Relaxed structures from a DFT study of SiN(CH3)2 adsorbed on Si-terminated Mo5Si3(110)

They can include metastable forms and reference structures, such as a clean host or a free molecule. Learned potentials proposed many of the starting structures, and made any amorphous part.

A slab (C2H6Mo30NSi25), relaxed in rev-vdW-DF2 with the first 21 atoms held:
64
Lattice="10.0396 0 0 -0.743 10.012 0 0 0 25" pbc="T T F"
Si 9.141 0.834 6
Si 7.344 2.503 6
Si 5.547 4.172 6
Si 3.75 5.84 6
Si 1.953 7.509 6
Si 0.156 9.178 6
Mo 6.842 0.161 7.01
Mo 1.4 1.508 7.01
Mo 3.248 3.498 7.01
Mo 7.846 4.845 7.01
Mo -0.346 6.835 7.01
Mo 4.251 8.183 7.01
Si 4.121 0.834 7.129
Si 0.527 4.172 7.129
Si 6.973 7.509 7.129
Mo 8.93 2.409 8.058
Mo 5.758 2.597 8.058
Mo 5.335 5.746 8.058
Mo 2.164 5.935 8.058
Mo 1.741 9.083 8.058
Mo 8.61 9.272 8.058
Mo 5.001 0.018 9.424
Si 0.795 0.839 9.399
Si 7.465 0.833 9.377
Mo 3.233 1.659 9.443
Si 3.87 4.151 9.399
Si 7.216 4.178 9.381
Mo -0.36 4.995 9.418
Mo 7.852 6.692 9.426
Si 0.273 7.513 9.381
Si 3.627 7.512 9.377
Mo 6.087 8.331 9.429
Mo 1.409 3.353 9.468
Mo 8.948 2.424 10.72
Mo 5.742 2.598 10.74
Mo 5.332 5.751 10.714
Mo 2.15 5.916 10.72
Mo 1.74 9.1 10.74
Mo 8.604 9.275 10.714
Mo 6.821 0.156 11.731
Mo 7.846 4.854 11.739
Mo -0.354 6.834 11.739
Mo 4.255 8.204 11.731
Si 4.126 0.83 11.795
Si 0.484 4.212 11.823
Si 6.972 7.509 11.829
Mo 1.328 1.469 11.888
Mo 3.282 3.573 11.888
Si 7.352 2.508 12.739
Si 1.948 7.501 12.739
Si 9.079 0.816 12.764
Si 5.591 4.191 12.793
Si 3.764 5.904 12.764
Si 0.139 9.132 12.793
Si 1.943 2.857 13.767
N 1.458 3.307 15.338
H -0.007 1.797 15.474
H 2.856 4.88 15.474
C 0.364 2.655 16.05
C 2.027 4.446 16.05
H 9.567 3.36 16.203
H 1.262 5.228 16.204
H 0.703 2.298 17.038
H 2.409 4.134 17.038
